Relaxed point defects in Sn3S4 (C2/m)

Each is one defect in a periodic cell, named by the atoms that it adds and removes. Nearby atoms may have rearranged, and its site needn't be the most stable one. Unless it was free, the lattice is the bulk crystal's, which may come from another functional.

One S vacancy (S31Sn24), relaxed in r2SCAN+rVV10:
55
Lattice="2.3287 7.5315 -5.846 2.3287 -7.5315 -5.846 -12.6977 0 -6.7256" pbc="T T T"
Sn -4.89 0.062 -16.654
Sn -6.136 -1.844 -14.041
Sn -6.165 1.939 -13.954
S -7.782 -3.715 -13.408
S -7.84 0.02 -13.382
S -7.796 3.84 -13.361
Sn -10.351 -3.728 -12.522
Sn -2.921 1.837 -12.478
Sn -2.825 -2.167 -11.739
Sn 4.646 0.005 -11.677
S -5.389 -1.73 -11.406
S -5.428 -5.612 -11.283
S -5.496 1.936 -11.327
S -5.437 5.712 -11.296
S -9.794 -1.834 -10.951
S -9.738 1.882 -10.985
S -9.725 -5.626 -10.916
S 2.099 0.002 -10.892
S -9.747 5.667 -10.944
Sn -7.203 0.108 -10.752
Sn -7.151 3.811 -10.759
Sn -7.036 -3.636 -10.72
S -2.295 3.638 -10.7
S -2.187 -0.158 -10.519
Sn 0.306 1.875 -10.385
S -2.323 -4.025 -10.281
Sn 0.454 -1.886 -10.254
S -5.924 -3.484 -8.081
Sn -8.337 -1.806 -8.084
Sn -8.393 1.954 -8.055
S -5.801 0.032 -7.898
Sn -1.022 -0.031 -7.757
S -5.782 3.816 -7.747
Sn -0.96 3.758 -7.686
Sn -0.761 -3.799 -7.633
S 1.759 -1.909 -7.499
S -10.156 0.069 -7.502
S 1.729 1.875 -7.507
S 1.76 5.644 -7.463
S 1.734 -5.63 -7.424
S -2.495 -5.662 -7.138
S -2.589 -1.951 -7.084
S -2.687 5.601 -7.059
S -2.654 1.875 -7.033
Sn -5.174 -1.904 -6.305
Sn -5.187 1.789 -6.237
Sn 2.303 -0.001 -5.899
Sn 2.336 3.747 -5.889
S -0.244 -0.037 -5.106
S -0.208 3.741 -5.094
S -0.197 -3.801 -5.01
S -4.581 -0.09 -4.641
Sn -1.929 -1.926 -4.478
Sn -1.863 1.84 -4.428
Sn -3.238 -0.073 -1.825

One S vacancy (S31Sn24, charge +2), relaxed in HSE06:
55
Lattice="2.3287 7.5315 -5.846 2.3287 -7.5315 -5.846 -12.6977 0 -6.7256" pbc="T T T"
Sn -4.884 0 -16.726
Sn -6.181 -1.907 -14.112
Sn -6.18 1.908 -14.112
Sn 1.285 0 -13.469
S -7.788 -3.783 -13.408
S -7.816 0.001 -13.422
S -7.788 3.783 -13.409
Sn -10.355 -3.756 -12.59
Sn -10.356 3.757 -12.59
Sn -2.847 -2.193 -11.927
Sn -2.847 2.194 -11.926
S -5.397 -1.844 -11.489
S -5.397 1.844 -11.489
S -5.432 -5.667 -11.379
S -5.431 5.668 -11.379
S -9.69 -5.659 -10.996
S -9.695 -1.874 -11.027
S -9.696 1.875 -11.028
S -9.69 5.66 -10.994
S -2.388 0.001 -10.858
S 2.102 0.001 -10.88
Sn -7.075 -3.74 -10.835
Sn -7.146 0 -10.839
Sn -7.075 3.74 -10.835
S -2.326 -3.938 -10.361
S -2.326 3.938 -10.36
Sn 0.47 -1.887 -10.209
Sn 0.47 1.888 -10.208
Sn -8.375 -1.873 -8.124
Sn -8.375 1.873 -8.125
S -5.777 -3.76 -7.853
S -5.798 0 -7.909
S -5.776 3.76 -7.853
Sn -0.91 -3.789 -7.583
S -10.125 0 -7.581
Sn -0.956 0 -7.628
Sn -0.91 3.789 -7.583
S 1.687 -1.884 -7.463
S 1.687 1.885 -7.462
S 1.705 -5.64 -7.425
S 1.705 5.64 -7.426
S -2.672 -5.607 -6.997
S -2.625 -1.9 -7.014
S -2.625 1.9 -7.014
S -2.672 5.608 -6.997
Sn -5.177 -1.813 -6.27
Sn -5.177 1.812 -6.271
Sn 2.332 -0.001 -5.89
S -0.215 0 -5.095
S -0.201 -3.76 -5
S -0.202 3.76 -5
S -4.597 0 -4.638
Sn -1.903 -1.87 -4.412
Sn -1.904 1.87 -4.411
Sn -0.015 0 -0.025

One S vacancy (S31Sn24, charge +1, atomic moments summing to 0.7 μB), relaxed in HSE06:
55
Lattice="2.3287 7.5315 -5.846 2.3287 -7.5315 -5.846 -12.6977 0 -6.7256" pbc="T T T"
Sn -4.911 -0.045 -16.688
Sn -6.16 1.876 -14.06
Sn -6.17 -1.933 -14.015
S -7.782 -3.82 -13.38
S -7.829 -0.014 -13.396
S -7.777 3.744 -13.389
Sn -10.344 3.744 -12.561
Sn -2.869 -2.041 -12.189
Sn -2.839 2.198 -11.801
S -5.469 -1.896 -11.413
S -5.404 1.784 -11.45
S -5.445 -5.707 -11.326
S -5.444 5.633 -11.334
S -9.71 -5.658 -10.983
S -9.715 -1.883 -11.018
S -9.741 1.85 -11.008
S -9.701 5.643 -10.968
S 2.113 0.01 -10.894
Sn -7.122 -3.791 -10.797
Sn -7.2 -0.068 -10.801
Sn -7.06 3.681 -10.764
S -2.266 0.111 -10.692
S -2.278 -3.8 -10.539
Sn 0.401 -1.871 -10.32
Sn 0.471 1.899 -10.252
S -2.321 4.002 -10.307
Sn -8.396 -1.913 -8.086
Sn -8.335 1.827 -8.079
S -5.929 3.571 -7.958
S -5.818 -0.027 -7.886
S -5.783 -3.798 -7.773
Sn -1.004 0.024 -7.7
Sn -0.938 -3.76 -7.649
Sn -0.808 3.802 -7.61
S 1.718 -1.875 -7.483
S -10.144 -0.038 -7.541
S 1.717 1.898 -7.475
S 1.733 -5.633 -7.441
S 1.72 5.637 -7.415
S -2.61 1.943 -7.058
S -2.556 5.65 -7.083
S -2.656 -5.585 -7.018
S -2.645 -1.88 -7.012
Sn -5.179 1.843 -6.282
Sn -5.19 -1.804 -6.245
Sn 2.34 -3.749 -5.884
Sn 2.315 -0.002 -5.901
S -0.199 -3.738 -5.065
S -0.235 0.026 -5.14
S -0.196 3.782 -5.011
S -4.577 0.043 -4.642
Sn -1.921 1.903 -4.461
Sn -1.876 -1.847 -4.428
Sn -3.283 0.058 -1.808
Sn -0.006 0.003 -0.008

One S vacancy (S31Sn24), relaxed in HSE06:
55
Lattice="2.3287 7.5315 -5.846 2.3287 -7.5315 -5.846 -12.6977 0 -6.7256" pbc="T T T"
Sn -4.897 0.061 -16.658
Sn -6.155 -1.853 -14.03
Sn -6.178 1.943 -13.952
S -7.781 -3.717 -13.388
S -7.838 0.025 -13.362
S -7.796 3.838 -13.348
Sn -10.347 -3.73 -12.526
Sn -2.908 1.888 -12.481
Sn -2.836 -2.208 -11.722
Sn 4.647 0.004 -11.672
S -5.406 -1.752 -11.421
S -5.52 1.941 -11.359
S -5.443 -5.61 -11.304
S -5.447 5.718 -11.322
S -9.777 -1.833 -10.978
S -9.722 1.894 -11.001
S -9.736 5.667 -10.964
S -9.72 -5.621 -10.94
S 2.108 -0.003 -10.899
Sn -7.205 0.112 -10.754
Sn -7.155 3.82 -10.767
Sn -7.049 -3.646 -10.714
S -2.269 3.671 -10.719
S -2.204 -0.184 -10.579
Sn 0.31 1.876 -10.394
S -2.317 -4.049 -10.276
Sn 0.469 -1.893 -10.256
S -5.933 -3.456 -8.066
Sn -8.326 -1.802 -8.079
Sn -8.418 1.941 -8.058
S -5.818 0.048 -7.883
Sn -1.017 -0.03 -7.751
S -5.777 3.819 -7.727
Sn -0.961 3.754 -7.686
Sn -0.749 -3.8 -7.626
S 1.748 -1.904 -7.47
S -10.165 0.067 -7.495
S 1.734 1.869 -7.481
S 1.723 -5.635 -7.403
S 1.752 5.633 -7.44
S -2.479 -5.665 -7.135
S -2.586 -1.953 -7.083
S -2.654 1.868 -7.014
S -2.651 5.583 -7.016
Sn -5.167 -1.878 -6.312
Sn -5.193 1.793 -6.235
Sn 2.305 0.003 -5.889
Sn 2.335 3.748 -5.885
S -0.241 -0.034 -5.136
S -0.2 3.728 -5.11
S -0.202 -3.796 -5.018
S -4.569 -0.085 -4.658
Sn -1.926 -1.916 -4.488
Sn -1.863 1.837 -4.435
Sn -3.225 -0.086 -1.812

One S vacancy (S31Sn24, charge -2), relaxed in HSE06:
55
Lattice="2.3287 7.5315 -5.846 2.3287 -7.5315 -5.846 -12.6977 0 -6.7256" pbc="T T T"
Sn -8.055 0 -18.362
Sn -4.93 -0.002 -16.611
Sn -6.155 -1.886 -13.875
Sn -6.156 1.883 -13.875
S -7.765 -3.781 -13.332
S -7.865 -0.001 -13.313
S -7.765 3.781 -13.333
Sn -10.347 -3.725 -12.552
Sn -10.347 3.722 -12.552
Sn -2.892 -1.838 -12.292
Sn -2.893 1.84 -12.293
S -5.444 -5.677 -11.253
S -5.525 -1.844 -11.291
S -5.524 1.842 -11.291
S -5.444 5.675 -11.253
S -9.78 -1.855 -10.966
S -9.779 1.855 -10.963
S -9.758 -5.633 -10.918
S 2.096 -0.001 -10.945
S -9.759 5.631 -10.919
S -2.26 -3.725 -10.652
Sn -7.266 0 -10.684
S -2.26 3.725 -10.653
Sn -7.11 -3.75 -10.648
Sn -7.11 3.748 -10.648
Sn 0.296 -1.885 -10.422
S -1.937 0 -10.396
Sn 0.296 1.886 -10.423
S -5.988 -3.53 -7.977
Sn -8.346 -1.869 -8.017
Sn -8.346 1.868 -8.017
S -5.989 3.53 -7.978
S -5.823 0 -7.864
Sn -1.033 0 -7.86
Sn -0.778 -3.758 -7.709
Sn -0.779 3.759 -7.709
S 1.806 -1.886 -7.489
S 1.806 1.888 -7.492
S 1.761 -5.617 -7.417
S -10.212 0 -7.422
S 1.761 5.615 -7.416
S -2.48 -5.642 -7.179
S -2.48 5.643 -7.178
S -2.604 -1.902 -7.088
S -2.605 1.902 -7.089
Sn -5.157 -1.869 -6.3
Sn -5.157 1.869 -6.3
Sn 2.257 0.002 -5.88
S -0.177 -3.748 -5.123
S -0.176 3.749 -5.122
S -0.212 -0.001 -4.962
S -4.548 0 -4.684
Sn -1.873 -1.88 -4.505
Sn -1.873 1.881 -4.506
Sn -3.11 0.001 -1.864

One S vacancy (S31Sn24, charge -1, atomic moments summing to 0.7 μB), relaxed in HSE06:
55
Lattice="2.3287 7.5315 -5.846 2.3287 -7.5315 -5.846 -12.6977 0 -6.7256" pbc="T T T"
Sn -4.948 -0.001 -16.647
Sn -6.158 -1.884 -13.913
Sn -6.159 1.883 -13.913
S -7.755 -3.786 -13.355
S -7.755 3.786 -13.355
S -7.861 -0.001 -13.32
Sn -10.338 -3.73 -12.564
Sn -10.338 3.729 -12.564
Sn -2.874 -1.849 -12.206
Sn -2.874 1.85 -12.204
Sn 4.638 0 -11.669
S -5.499 -1.846 -11.326
S -5.499 1.845 -11.326
S -5.445 -5.684 -11.247
S -5.445 5.683 -11.248
S -9.749 -1.872 -10.972
S -9.749 1.871 -10.971
S -9.728 -5.652 -10.941
S 2.095 0 -10.935
S -9.728 5.651 -10.942
Sn -7.098 -3.753 -10.682
Sn -7.25 -0.001 -10.706
Sn -7.098 3.751 -10.682
S -2.252 -3.744 -10.618
S -2.252 3.744 -10.617
Sn 0.333 -1.894 -10.416
S -1.979 0 -10.39
Sn 0.333 1.895 -10.416
Sn -8.331 -1.868 -8.01
Sn -8.331 1.867 -8.01
S -6.029 -3.603 -7.925
S -5.869 0 -7.863
S -6.029 3.602 -7.926
Sn -1.031 0 -7.841
Sn -0.792 -3.758 -7.7
Sn -0.791 3.758 -7.7
S 1.778 -1.888 -7.478
S -10.184 -0.001 -7.482
S 1.778 1.888 -7.479
S 1.749 -5.617 -7.426
S 1.749 5.616 -7.425
S -2.504 -5.637 -7.164
S -2.504 5.637 -7.164
S -2.613 -1.905 -7.092
S -2.613 1.906 -7.092
Sn -5.161 -1.872 -6.293
Sn -5.161 1.872 -6.293
Sn 2.263 0.001 -5.873
S -0.185 -3.752 -5.11
S -0.185 3.752 -5.11
S -0.21 0 -4.976
S -4.547 0 -4.685
Sn -1.881 -1.874 -4.503
Sn -1.882 1.874 -4.504
Sn -3.146 0 -1.866
